Relaxed crystal structures

Ag2GaAlO4 (R-3m), relaxed in r2SCAN:
{"group": "R-3m", "cell": {"a": 2.902, "c": 35.675}, "sites": [["Ag", "6c", 0, 0, 0.417], ["Ga", "3a", 0, 0, 0], ["Al", "3b", 0, 0, 0.5], ["O", "6c", 0, 0, 0.1394], ["O", "6c", 0, 0, 0.3037]]}

Ag2GaAlO4 (Pc), relaxed in r2SCAN:
{"group": "Pn", "cell": {"a": 5.472, "b": 5.458, "c": 7.055, "beta": 90.32}, "sites": [["Al", "2a", 0, 0.814, 0.125], ["Ga", "2a", 0.4995, 0.6852, 0.8759], ["Ag", "2a", -0.0026, 0.8033, 0.635], ["Ag", "2a", 0.5014, 0.7006, 0.3672], ["O", "2a", 0.314, 0.7836, 0.0774], ["O", "2a", 0.8276, 0.7131, 0.929], ["O", "2a", 0.9289, 0.1248, 0.167], ["O", "2a", 0.4308, 0.3603, 0.8286]]}

Ag2GaAlO4 (Pnnm), relaxed in r2SCAN:
{"group": "Pnnm", "cell": {"a": 5.087, "b": 12.335, "c": 2.93}, "sites": [["Al", "2a", 0, 0, 0], ["Ga", "2c", 0, 0.5, 0], ["Ag", "4g", 0.3334, 0.2506, 0], ["O", "4g", 0.3237, 0.0798, 0], ["O", "4g", 0.3427, 0.4211, 0]]}

Ag2GaAlO4 (Pbcn), relaxed in r2SCAN:
{"group": "Pbcn", "cell": {"a": 12.337, "b": 5.87, "c": 5.074}, "sites": [["Al", "4c", 0, 0.1226, 0.25], ["Ga", "4c", 0, 0.6267, 0.25], ["Ag", "8d", 0.2492, 0.1251, 0.5832], ["O", "8d", 0.0786, 0.1175, 0.5772], ["O", "8d", 0.0802, 0.6327, 0.5897]]}

Ag2GaAlO4 (C2/c), relaxed in r2SCAN:
{"group": "C2/c", "cell": {"a": 12.792, "b": 5.87, "c": 5.074, "beta": 105.32}, "sites": [["Al", "4e", 0, 0.1226, 0.25], ["Ga", "4e", 0, 0.6267, 0.25], ["Ag", "8f", 0.2492, 0.1252, 0.7482], ["O", "8f", 0.0785, 0.1175, 0.6298], ["O", "8f", 0.0802, 0.6328, 0.643]]}

Ag2GaAlO4 (P2/c), relaxed in r2SCAN:
{"group": "P2/c", "cell": {"a": 6.398, "b": 29.366, "c": 5.072, "beta": 105.33}, "sites": [["Al", "2e", 0, 0.0244, 0.25], ["Al", "2e", 0, 0.1218, 0.25], ["Al", "2e", 0, 0.2191, 0.25], ["Al", "2e", 0, 0.8298, 0.25], ["Al", "2e", 0, 0.927, 0.25], ["Ga", "2e", 0, 0.3202, 0.25], ["Ga", "2e", 0, 0.423, 0.25], ["Ga", "2e", 0, 0.5256, 0.25], ["Ga", "2e", 0, 0.6282, 0.25], ["Ga", "2e", 0, 0.7308, 0.25], ["Ag", "2f", 0.5, 0.0244, 0.75], ["Ag", "2f", 0.5, 0.1223, 0.75], ["Ag", "2f", 0.5, 0.2206, 0.75], ["Ag", "2f", 0.5, 0.8286, 0.75], ["Ag", "2f", 0.5, 0.9266, 0.75], ["Ag", "2f", 0.5, 0.3213, 0.75], ["Ag", "2f", 0.5, 0.4233, 0.75], ["Ag", "2f", 0.5, 0.5256, 0.75], ["Ag", "2f", 0.5, 0.6278, 0.75], ["Ag", "2f", 0.5, 0.7295, 0.75], ["O", "4g", 0.1552, 0.0244, 0.6356], ["O", "4g", 0.1552, 0.1218, 0.6352], ["O", "4g", 0.1574, 0.2185, 0.6307], ["O", "4g", 0.1553, 0.8293, 0.6345], ["O", "4g", 0.1553, 0.9269, 0.6356], ["O", "4g", 0.1619, 0.3207, 0.6386], ["O", "4g", 0.1619, 0.4231, 0.6376], ["O", "4g", 0.1619, 0.5257, 0.6376], ["O", "4g", 0.162, 0.6283, 0.638], ["O", "4g", 0.16, 0.7316, 0.6425]]}

Ag2GaAlO4 (P21/m), relaxed in r2SCAN:
{"group": "P2_1/m", "cell": {"a": 50.825, "b": 2.929, "c": 6.393, "beta": 105.16}, "sites": [["Al", "2e", 0.0243, 0.25, -0.0044], ["Al", "2e", 0.1213, 0.25, -0.0217], ["Al", "2e", 0.2183, 0.25, -0.0386], ["Al", "2e", 0.8302, 0.25, 0.0304], ["Al", "2e", 0.9272, 0.25, 0.0131], ["Ga", "2e", 0.3198, 0.25, -0.0306], ["Ga", "2e", 0.4228, 0.25, -0.013], ["Ga", "2e", 0.5257, 0.25, 0.0043], ["Ga", "2e", 0.6287, 0.25, 0.0217], ["Ga", "2e", 0.7317, 0.25, 0.0395], ["Ag", "2e", 0.0729, 0.25, 0.4869], ["Ag", "2e", 0.1702, 0.25, 0.4697], ["Ag", "2e", 0.2692, 0.25, 0.4598], ["Ag", "2e", 0.3715, 0.25, 0.4783], ["Ag", "2e", 0.4743, 0.25, 0.4957], ["Ag", "2e", 0.5771, 0.25, 0.513], ["Ag", "2e", 0.6798, 0.25, 0.5306], ["Ag", "2e", 0.7808, 0.25, 0.5395], ["Ag", "2e", 0.8785, 0.25, 0.5218], ["Ag", "2e", 0.9757, 0.25, 0.5044], ["O", "2e", 0.0621, 0.25, 0.1441], ["O", "2e", 0.1592, 0.25, 0.1269], ["O", "2e", 0.256, 0.25, 0.1197], ["O", "2e", 0.8679, 0.25, 0.1789], ["O", "2e", 0.965, 0.25, 0.1616], ["O", "2e", 0.3592, 0.25, 0.1385], ["O", "2e", 0.4621, 0.25, 0.1559], ["O", "2e", 0.565, 0.25, 0.1731], ["O", "2e", 0.6679, 0.25, 0.1906], ["O", "2e", 0.7711, 0.25, 0.1975], ["O", "2e", 0.9865, 0.25, 0.8471], ["O", "2e", 0.0836, 0.25, 0.8297], ["O", "2e", 0.1806, 0.25, 0.8125], ["O", "2e", 0.7923, 0.25, 0.8818], ["O", "2e", 0.8894, 0.25, 0.8645], ["O", "2e", 0.2806, 0.25, 0.8003], ["O", "2e", 0.3835, 0.25, 0.8182], ["O", "2e", 0.4864, 0.25, 0.8355], ["O", "2e", 0.5893, 0.25, 0.8528], ["O", "2e", 0.6923, 0.25, 0.8703]]}

AgAlO2 (R-3m), no spin, relaxed in r2SCAN:
{"group": "R-3m", "cell": {"a": 2.88, "c": 18.39}, "sites": [["Ag", "3a", 0, 0, 0], ["Al", "3b", 0, 0, 0.5], ["O", "6c", 0, 0, 0.1148]]}

Ag2GaAlO4 (C2/m), relaxed in r2SCAN:
{"group": "C2/m", "cell": {"a": 17.099, "b": 2.929, "c": 12.801, "beta": 120.74}, "sites": [["Ag", "4i", 0.1665, 0, 0.9148], ["Ag", "4i", 0.1669, 0, 0.4184], ["Ag", "4i", 0.5, 0, 0.7474], ["Ga", "2a", 0, 0, 0], ["Ga", "4i", 0.3293, 0, 0.829], ["Al", "2c", 0, 0, 0.5], ["Al", "4i", 0.3375, 0, 0.3379], ["O", "4i", 0.1257, 0, 0.5482], ["O", "4i", 0.1318, 0, 0.0505], ["O", "4i", 0.1976, 0, 0.7758], ["O", "4i", 0.2115, 0, 0.2921], ["O", "4i", 0.4612, 0, 0.8792], ["O", "4i", 0.4631, 0, 0.3863]]}
